Relaxed point defects in RaPt5 (P6/mmm)

Each is one defect in a periodic cell, named by the atoms that it adds and removes. Nearby atoms may have rearranged, and its site needn't be the most stable one. Unless it was free, the lattice is the bulk crystal's, which may come from another functional.

One Ra vacancy (Pt45Ra8), relaxed in r2SCAN:
53
Lattice="-8.4915 -4.9026 0 8.4915 -4.9026 0 0 0 12.8617" pbc="T T T"
Pt 0 -6.716 0
Ra -2.83 -4.903 0
Ra 2.83 -4.903 0
Pt -5.816 -3.358 0
Pt 5.816 -3.358 0
Pt 0 -3.089 0
Pt -2.675 -1.544 0
Pt 2.675 -1.544 0
Pt 0 -4.903 2.067
Pt -4.246 -2.451 2.067
Pt 4.246 -2.451 2.067
Pt -1.406 -7.369 2.162
Pt 1.406 -7.369 2.162
Pt -5.678 -4.903 2.162
Pt 5.678 -4.903 2.162
Pt -1.406 -2.436 2.162
Pt 1.406 -2.436 2.162
Ra 0 0 4.208
Pt 0 -6.504 4.283
Ra -2.83 -4.903 4.269
Ra 2.83 -4.903 4.269
Pt -5.633 -3.252 4.283
Pt 0 -3.301 4.283
Pt 5.633 -3.252 4.283
Pt -2.859 -1.65 4.283
Pt 2.859 -1.65 4.283
Pt -1.411 -7.361 6.431
Pt 1.411 -7.361 6.431
Pt -5.669 -4.903 6.431
Pt 0 -4.903 6.431
Pt 5.669 -4.903 6.431
Pt -4.246 -2.451 6.431
Pt 4.246 -2.451 6.431
Pt -1.411 -2.444 6.431
Pt 1.411 -2.444 6.431
Pt 0 -6.504 8.579
Ra -2.83 -4.903 8.593
Ra 2.83 -4.903 8.593
Pt -5.633 -3.252 8.579
Pt 0 -3.301 8.579
Pt 5.633 -3.252 8.579
Pt -2.859 -1.65 8.579
Pt 2.859 -1.65 8.579
Ra 0 0 8.653
Pt -1.406 -7.369 10.7
Pt 1.406 -7.369 10.7
Pt -5.678 -4.903 10.7
Pt 5.678 -4.903 10.7
Pt -1.406 -2.436 10.7
Pt 1.406 -2.436 10.7
Pt 0 -4.903 10.795
Pt -4.246 -2.451 10.795
Pt 4.246 -2.451 10.795

One Pt vacancy (Pt44Ra9), relaxed in r2SCAN:
53
Lattice="-8.4915 -4.9026 0 8.4915 -4.9026 0 0 0 12.8617" pbc="T T T"
Ra 0 -9.7 0
Pt -2.818 -8.164 0
Pt 2.818 -8.164 0
Ra -2.739 -4.955 0
Ra 2.739 -4.955 0
Pt 0 -3.283 0
Pt -2.83 -1.634 0
Pt 2.83 -1.634 0
Pt -5.656 -4.898 2.135
Pt 5.656 -4.898 2.135
Pt -4.248 -2.458 2.135
Pt 4.248 -2.458 2.135
Pt -1.409 -2.45 2.135
Pt 1.409 -2.45 2.135
Pt -1.39 -7.339 2.151
Pt 1.39 -7.339 2.151
Pt 0 -4.932 2.151
Pt -2.827 -8.169 4.292
Pt 2.827 -8.169 4.292
Pt 0 -6.537 4.287
Ra -2.834 -4.901 4.286
Ra 2.834 -4.901 4.286
Pt 0 -3.272 4.292
Pt -2.83 -1.634 4.283
Pt 2.83 -1.634 4.283
Ra 0 -0.004 4.286
Pt -1.413 -7.352 6.431
Pt 1.413 -7.352 6.431
Pt -5.652 -4.904 6.431
Pt 0 -4.905 6.431
Pt 5.652 -4.904 6.431
Pt -4.24 -2.459 6.431
Pt 4.24 -2.459 6.431
Pt -1.412 -2.443 6.431
Pt 1.412 -2.443 6.431
Pt -2.827 -8.169 8.57
Pt 2.827 -8.169 8.57
Pt 0 -6.537 8.575
Ra -2.834 -4.901 8.576
Ra 2.834 -4.901 8.576
Pt 0 -3.272 8.57
Pt -2.83 -1.634 8.579
Pt 2.83 -1.634 8.579
Ra 0 -0.004 8.576
Pt -1.39 -7.339 10.711
Pt 1.39 -7.339 10.711
Pt -5.656 -4.898 10.726
Pt 0 -4.932 10.711
Pt 5.656 -4.898 10.726
Pt -4.248 -2.458 10.726
Pt 4.248 -2.458 10.726
Pt -1.409 -2.45 10.726
Pt 1.409 -2.45 10.726
